Relaxed structures: P63/mmc Nb2AlC(0001) on Pnma YScO3(110)

6 cells of Nb2AlC(0001) on 1 of YScO3(110), with [1-100] along [001]; the film is strained by +4.9% and +1.0% in the plane and −2.6% along its normal. The learned potential PET-MAD placed the film on the substrate, for up to three pairs of terminations. DFT then relaxed up to 6 Å on each side of the interface, with the rest of the substrate held and the rest of the film rigid, and the same atoms of each slab alone.

The interface (12 Al, 12 C, 24 Nb, 48 O, 16 Sc and 16 Y atoms), relaxed in r2SCAN+rVV10:
128
Lattice="5.4169 0 0 0 9.7409 0 0 0 44.8" pbc="T T F"
O 0.704 5.636 6.642
Y 2.659 5.24 7.208
O 3.444 7.277 7.174
O 3.901 3.228 7.353
Sc 5.254 6.801 7.892
Sc 2.573 2.067 8.171
O 1.339 0.5 8.391
O 1.793 3.787 8.861
Y 2.679 8.495 8.873
O 4.268 5.472 9.125
O 1.553 6.61 9.226
Y 5.088 3.46 9.287
O 4.783 8.318 9.388
O 3.813 1.438 9.594
Sc 0.12 0.326 10.15
Sc 2.597 5.182 10.324
O 1.699 8.982 10.885
O 0.749 2.133 11.041
Y 0.076 7.031 11.119
O 3.719 3.709 11.331
O 1.009 5.007 11.561
Y 2.847 1.656 11.702
O 3.377 6.596 11.668
O 4.395 9.485 11.952
Sc 0 3.511 12.56
Sc 2.708 8.382 12.56
O 1.025 7.305 13.14
Y 2.606 5.322 13.422
O 2.006 0.429 13.453
O 4.392 2.051 13.67
O 1.683 3.296 13.764
Y 5.314 0.025 14.011
O 4.715 4.917 13.981
O 3.734 7.782 14.294
Sc 2.708 1.835 14.874
Sc 0 6.705 14.874
O 1.683 5.629 15.454
Y 0.102 3.646 15.736
O 0.702 8.494 15.767
O 3.734 0.374 15.984
O 1.025 1.619 16.078
O 3.41 3.241 16.295
Y 2.811 8.089 16.325
O 4.392 6.106 16.608
Sc 0 0.159 17.188
Sc 2.708 5.029 17.188
O 1.025 3.952 17.768
Y 2.606 1.969 18.05
O 2.006 6.817 18.081
O 4.392 8.439 18.298
O 1.683 9.684 18.392
O 4.715 1.565 18.609
Y 5.314 6.413 18.639
O 3.734 4.43 18.922
Sc 0 3.353 19.502
Sc 2.708 8.223 19.502
O 1.688 2.291 20.11
Y 0.122 0.324 20.391
O 0.708 5.139 20.374
O 3.732 6.72 20.56
O 1.02 8.007 20.705
O 3.415 9.632 20.915
Y 2.8 4.688 20.969
O 4.397 2.825 21.252
Sc 5.394 6.525 21.697
Sc 2.772 1.674 21.886
O 1.117 0.566 22.451
Y 2.527 8.357 22.679
O 1.997 3.433 22.763
O 1.696 6.249 22.94
O 4.368 5.084 22.988
O 4.653 7.996 23.086
Y 5.306 3.052 23.373
O 3.969 1.236 23.48
Sc 5.357 9.681 24.058
Sc 2.638 4.787 24.179
Y 0.076 6.587 24.569
O 1.545 8.525 24.645
O 0.845 4.514 25.353
O 3.47 6.079 25.589
Nb 1.516 9.109 26.704
Nb 4.258 1.068 26.809
Nb 1.575 2.761 26.815
Nb 4.329 4.361 26.869
Nb 1.658 5.933 27.023
Nb 4.242 7.597 27.017
C 2.438 1.072 27.928
C 5.205 2.672 27.979
C 5.193 9.255 28.025
C 2.504 4.268 28.077
C 5.196 5.972 28.115
C 2.419 7.625 28.102
Nb 0.676 1.091 29.178
Nb 3.394 2.687 29.195
Nb 3.344 9.243 29.213
Nb 0.667 4.303 29.253
Nb 3.381 5.928 29.292
Nb 0.654 7.62 29.269
Al 4.245 1.083 31.453
Al 1.537 2.706 31.453
Al 4.245 4.33 31.453
Al 1.537 5.953 31.453
Al 4.245 7.577 31.453
Al 1.537 9.2 31.453
Nb 0.652 1.085 33.634
Nb 3.36 2.708 33.634
Nb 0.652 4.332 33.634
Nb 3.36 5.955 33.634
Nb 0.652 7.579 33.634
Nb 3.36 9.202 33.634
C 2.464 1.085 34.838
C 5.172 2.709 34.838
C 2.464 4.332 34.838
C 5.172 5.956 34.838
C 2.464 7.579 34.838
C 5.172 9.203 34.838
Nb 4.274 1.082 36.043
Nb 1.565 2.706 36.043
Nb 4.274 4.329 36.043
Nb 1.565 5.953 36.043
Nb 4.274 7.576 36.043
Nb 1.565 9.2 36.043
Al 0.664 1.087 38.207
Al 3.373 2.71 38.207
Al 0.664 4.334 38.207
Al 3.373 5.957 38.207
Al 0.664 7.581 38.207
Al 3.373 9.204 38.207

The strained slab of P63/mmc Nb2AlC(0001) alone (12 Al, 12 C and 24 Nb atoms), relaxed in r2SCAN+rVV10:
48
Lattice="5.4169 0 0 0 9.7409 0 0 0 25.6" pbc="T T F"
Nb 4.3 1.052 7.125
Nb 1.592 2.675 7.125
Nb 4.3 4.299 7.125
Nb 1.592 5.922 7.125
Nb 4.3 7.546 7.125
Nb 1.592 9.169 7.125
C 2.484 1.052 8.231
C 5.193 2.675 8.231
C 2.484 4.299 8.231
C 5.193 5.922 8.231
C 2.484 7.545 8.231
C 5.193 9.169 8.231
Nb 0.674 1.052 9.463
Nb 3.382 2.675 9.463
Nb 0.674 4.298 9.463
Nb 3.382 5.922 9.463
Nb 0.674 7.545 9.463
Nb 3.382 9.169 9.463
Al 4.26 1.051 11.684
Al 1.551 2.674 11.684
Al 4.26 4.298 11.684
Al 1.551 5.921 11.684
Al 4.26 7.545 11.684
Al 1.551 9.168 11.684
Nb 0.666 1.053 13.865
Nb 3.374 2.676 13.865
Nb 0.666 4.3 13.865
Nb 3.374 5.923 13.865
Nb 0.666 7.547 13.865
Nb 3.374 9.17 13.865
C 2.478 1.053 15.069
C 5.187 2.677 15.069
C 2.478 4.3 15.069
C 5.187 5.924 15.069
C 2.478 7.547 15.069
C 5.187 9.171 15.069
Nb 4.288 1.05 16.274
Nb 1.579 2.674 16.274
Nb 4.288 4.297 16.274
Nb 1.579 5.921 16.274
Nb 4.288 7.544 16.274
Nb 1.579 9.168 16.274
Al 0.679 1.055 18.438
Al 3.387 2.679 18.438
Al 0.679 4.302 18.438
Al 3.387 5.926 18.438
Al 0.679 7.549 18.438
Al 3.387 9.172 18.438

The interface (12 Al, 12 C, 24 Nb, 48 O, 16 Sc and 16 Y atoms), relaxed in r2SCAN+rVV10:
128
Lattice="5.4169 0 0 0 9.7409 0 0 0 44.8" pbc="T T F"
Y 5.351 0.507 6.838
O 0.87 8.279 6.925
O 3.27 0.289 7.005
O 4.695 2.626 7.338
Sc 2.883 2.087 8.005
Sc 0.089 6.872 8.035
O 1.099 0.922 8.595
Y 2.494 8.783 8.713
O 2.053 3.748 8.791
O 4.571 5.413 9.119
O 1.664 6.723 9.17
O 4.662 8.279 9.231
Y 5.416 3.352 9.323
O 3.737 1.365 9.662
Sc 2.766 5.18 10.092
Sc 0 0.304 10.31
O 1.646 8.969 10.811
O 0.691 2.084 11.135
Y 0.113 6.918 11.096
O 3.753 3.736 11.313
O 1.099 4.944 11.423
O 3.413 6.603 11.619
Y 2.809 1.744 11.684
O 4.366 9.477 11.956
Sc 0 3.511 12.513
Sc 2.708 8.382 12.513
O 1.025 7.305 13.093
O 2.006 0.429 13.406
Y 2.606 5.322 13.376
O 4.392 2.051 13.623
O 1.683 3.296 13.717
O 4.715 4.917 13.934
Y 5.314 0.025 13.965
O 3.734 7.782 14.247
Sc 2.708 1.835 14.827
Sc 0 6.705 14.827
O 1.683 5.629 15.407
Y 0.102 3.646 15.69
O 0.702 8.494 15.72
O 3.734 0.374 15.937
O 1.025 1.619 16.031
O 3.41 3.241 16.248
Y 2.811 8.089 16.279
O 4.392 6.106 16.561
Sc 0 0.159 17.141
Sc 2.708 5.029 17.141
O 1.025 3.952 17.721
Y 2.606 1.969 18.003
O 2.006 6.817 18.034
O 4.392 8.439 18.251
O 1.683 9.684 18.345
O 4.715 1.565 18.562
Y 5.314 6.413 18.593
O 3.734 4.43 18.875
Sc 0 3.353 19.455
Sc 2.708 8.223 19.455
O 1.656 2.259 20.039
Y 0.097 0.273 20.319
O 0.703 5.126 20.35
O 3.813 6.785 20.512
O 1.055 8.027 20.678
O 3.386 9.653 20.844
Y 2.819 4.817 20.894
O 4.387 2.725 21.166
Sc 2.708 1.694 21.686
Sc 0.026 6.54 21.851
O 1.07 0.615 22.411
Y 2.616 8.398 22.616
O 1.894 6.309 22.732
O 2.011 3.441 22.804
O 4.372 5.015 22.754
O 4.698 8.01 23.07
Y 5.269 3.016 23.204
O 3.805 1.032 23.376
Sc 2.776 5.007 23.968
Sc 5.398 9.588 24.015
O 1.775 8.921 24.824
O 0.556 1.766 25.011
O 3.771 3.46 24.998
Y 2.69 1.5 25.137
Al 1.575 8.303 26.534
Al 1.351 5.284 26.628
Al 4.103 3.914 26.695
Al 3.965 6.622 26.701
Al 0.149 1.717 26.755
Al 4.311 9.24 26.785
Nb 3.332 1.758 28.734
Nb 0.574 3.487 28.807
Nb 0.569 0.133 28.909
Nb 3.22 5.073 28.927
Nb 0.517 6.717 28.872
Nb 3.214 8.244 28.945
C 5.068 1.813 30.019
C 2.375 3.387 30.018
C 2.394 0.198 30.059
C 5.063 5.058 30.065
C 2.319 6.663 30.124
C 5.042 8.298 30.121
Nb 1.466 1.815 31.222
Nb 4.169 3.406 31.244
Nb 4.16 0.198 31.28
Nb 1.443 5.035 31.288
Nb 4.162 6.659 31.311
Nb 1.445 8.305 31.307
Al 0.588 0.177 33.464
Al 3.296 1.801 33.464
Al 0.588 3.425 33.464
Al 3.296 5.048 33.464
Al 0.588 6.672 33.464
Al 3.296 8.295 33.464
Nb 4.18 0.18 35.658
Nb 1.472 1.804 35.658
Nb 4.18 3.427 35.658
Nb 1.472 5.051 35.658
Nb 4.18 6.674 35.658
Nb 1.472 8.298 35.658
C 2.367 0.179 36.835
C 5.075 1.802 36.835
C 2.367 3.426 36.835
C 5.075 5.049 36.835
C 2.367 6.673 36.835
C 5.075 8.296 36.835
Nb 0.556 0.178 37.985
Nb 3.265 1.801 37.985
Nb 0.556 3.425 37.985
Nb 3.265 5.048 37.985
Nb 0.556 6.672 37.985
Nb 3.265 8.295 37.985

The strained slab of P63/mmc Nb2AlC(0001) alone (12 Al, 12 C and 24 Nb atoms), relaxed in r2SCAN+rVV10:
48
Lattice="5.4169 0 0 0 9.7409 0 0 0 25.6" pbc="T T F"
Al 4.078 0.201 7.163
Al 1.37 1.825 7.163
Al 4.078 3.448 7.163
Al 1.37 5.072 7.163
Al 4.078 6.695 7.163
Al 1.37 8.318 7.163
Nb 0.483 0.201 9.335
Nb 3.192 1.824 9.335
Nb 0.483 3.448 9.335
Nb 3.192 5.071 9.335
Nb 0.483 6.694 9.335
Nb 3.192 8.318 9.335
C 2.296 0.201 10.538
C 5.005 1.824 10.538
C 2.296 3.448 10.538
C 5.005 5.071 10.538
C 2.296 6.694 10.538
C 5.005 8.318 10.538
Nb 4.104 0.201 11.738
Nb 1.396 1.824 11.738
Nb 4.104 3.447 11.738
Nb 1.396 5.071 11.738
Nb 4.104 6.694 11.738
Nb 1.396 8.318 11.738
Al 0.521 0.2 13.919
Al 3.229 1.823 13.919
Al 0.521 3.447 13.919
Al 3.229 5.07 13.919
Al 0.521 6.694 13.919
Al 3.229 8.317 13.919
Nb 4.113 0.203 16.113
Nb 1.405 1.826 16.113
Nb 4.113 3.449 16.113
Nb 1.405 5.073 16.113
Nb 4.113 6.696 16.113
Nb 1.405 8.32 16.113
C 2.3 0.201 17.29
C 5.008 1.825 17.29
C 2.3 3.448 17.29
C 5.008 5.072 17.29
C 2.3 6.695 17.29
C 5.008 8.319 17.29
Nb 0.489 0.2 18.44
Nb 3.197 1.824 18.44
Nb 0.489 3.447 18.44
Nb 3.197 5.071 18.44
Nb 0.489 6.694 18.44
Nb 3.197 8.318 18.44

The interface (12 Al, 12 C, 24 Nb, 48 O, 16 Sc and 16 Y atoms), relaxed in r2SCAN+rVV10:
128
Lattice="5.4169 0 0 0 9.7409 0 0 0 44.8" pbc="T T F"
Y 5.351 0.507 6.664
O 3.27 0.289 6.831
O 0.87 8.279 6.751
O 4.695 2.626 7.165
Sc 2.883 2.087 7.832
Sc 0.089 6.872 7.861
O 1.099 0.922 8.421
Y 2.494 8.783 8.539
O 2.053 3.748 8.617
O 4.571 5.413 8.945
O 1.664 6.723 8.996
Y 5.416 3.352 9.149
O 4.662 8.279 9.057
O 3.737 1.365 9.488
Sc 2.766 5.18 9.918
Sc 0 0.304 10.136
O 1.646 8.969 10.637
Y 0.113 6.918 10.922
O 0.691 2.084 10.961
O 3.753 3.736 11.139
O 1.099 4.944 11.249
O 3.413 6.603 11.445
Y 2.809 1.744 11.51
O 4.366 9.477 11.782
Sc 0 3.511 12.339
Sc 2.708 8.382 12.339
O 1.025 7.305 12.919
O 2.006 0.429 13.232
Y 2.606 5.322 13.202
O 4.392 2.051 13.449
O 1.683 3.296 13.543
Y 5.314 0.025 13.791
O 4.715 4.917 13.76
O 3.734 7.782 14.073
Sc 2.708 1.835 14.653
Sc 0 6.705 14.653
O 1.683 5.629 15.233
Y 0.102 3.646 15.515
O 0.702 8.494 15.546
O 3.734 0.374 15.763
O 1.025 1.619 15.857
O 3.41 3.241 16.074
Y 2.811 8.089 16.105
O 4.392 6.106 16.387
Sc 0 0.159 16.967
Sc 2.708 5.029 16.967
O 1.025 3.952 17.547
Y 2.606 1.969 17.829
O 2.006 6.817 17.86
O 4.392 8.439 18.077
O 1.683 9.684 18.171
O 4.715 1.565 18.388
Y 5.314 6.413 18.419
O 3.734 4.43 18.701
Sc 0 3.353 19.281
Sc 2.708 8.223 19.281
O 1.64 2.234 19.859
Y 0.124 0.281 20.182
O 0.722 5.123 20.188
O 3.823 6.787 20.351
O 1.07 8.05 20.553
O 3.412 9.633 20.635
Y 2.843 4.834 20.762
O 4.391 2.771 20.969
Sc 2.772 1.66 21.406
Sc 0.042 6.516 21.712
O 1.195 0.667 22.349
Y 2.615 8.364 22.449
O 4.377 4.995 22.567
O 1.906 6.252 22.587
O 2.069 3.332 22.757
O 4.007 1.014 23.027
Y 5.27 3.003 23.024
O 4.683 7.938 22.974
Sc 2.853 5.013 23.911
Sc 5.354 9.495 23.989
Y 2.486 1.593 24.384
O 1.865 9.061 24.537
O 3.939 3.447 24.764
O 0.387 1.585 25.175
Nb 1.746 8.841 26.614
Nb 4.263 4.085 26.662
Nb 4.43 0.794 26.841
Nb 4.356 7.264 26.779
Nb 1.461 2.422 26.936
Nb 1.631 5.664 26.859
C 3.396 2.438 27.911
C 0.747 7.311 27.931
C 3.467 8.904 27.939
C 0.807 0.681 27.972
C 0.682 4.108 27.993
C 3.437 5.667 27.979
Nb 2.56 0.767 29.166
Nb 5.239 2.446 29.17
Nb 2.562 4.05 29.187
Nb 5.237 5.673 29.184
Nb 2.556 7.302 29.164
Nb 5.279 8.891 29.151
Al 4.384 0.801 31.381
Al 1.675 2.424 31.381
Al 4.384 4.048 31.381
Al 1.675 5.671 31.381
Al 4.384 7.295 31.381
Al 1.675 8.918 31.381
Nb 2.56 0.802 33.563
Nb 5.269 2.426 33.563
Nb 2.56 4.049 33.563
Nb 5.269 5.673 33.563
Nb 2.56 7.296 33.563
Nb 5.269 8.92 33.563
C 0.748 0.803 34.767
C 3.457 2.427 34.767
C 0.748 4.05 34.767
C 3.457 5.674 34.767
C 0.748 7.297 34.767
C 3.457 8.921 34.767
Nb 4.356 0.8 35.971
Nb 1.647 2.424 35.971
Nb 4.356 4.047 35.971
Nb 1.647 5.671 35.971
Nb 4.356 7.294 35.971
Nb 1.647 8.918 35.971
Al 2.548 0.805 38.135
Al 5.256 2.428 38.135
Al 2.548 4.052 38.135
Al 5.256 5.675 38.135
Al 2.548 7.299 38.135
Al 5.256 8.922 38.135
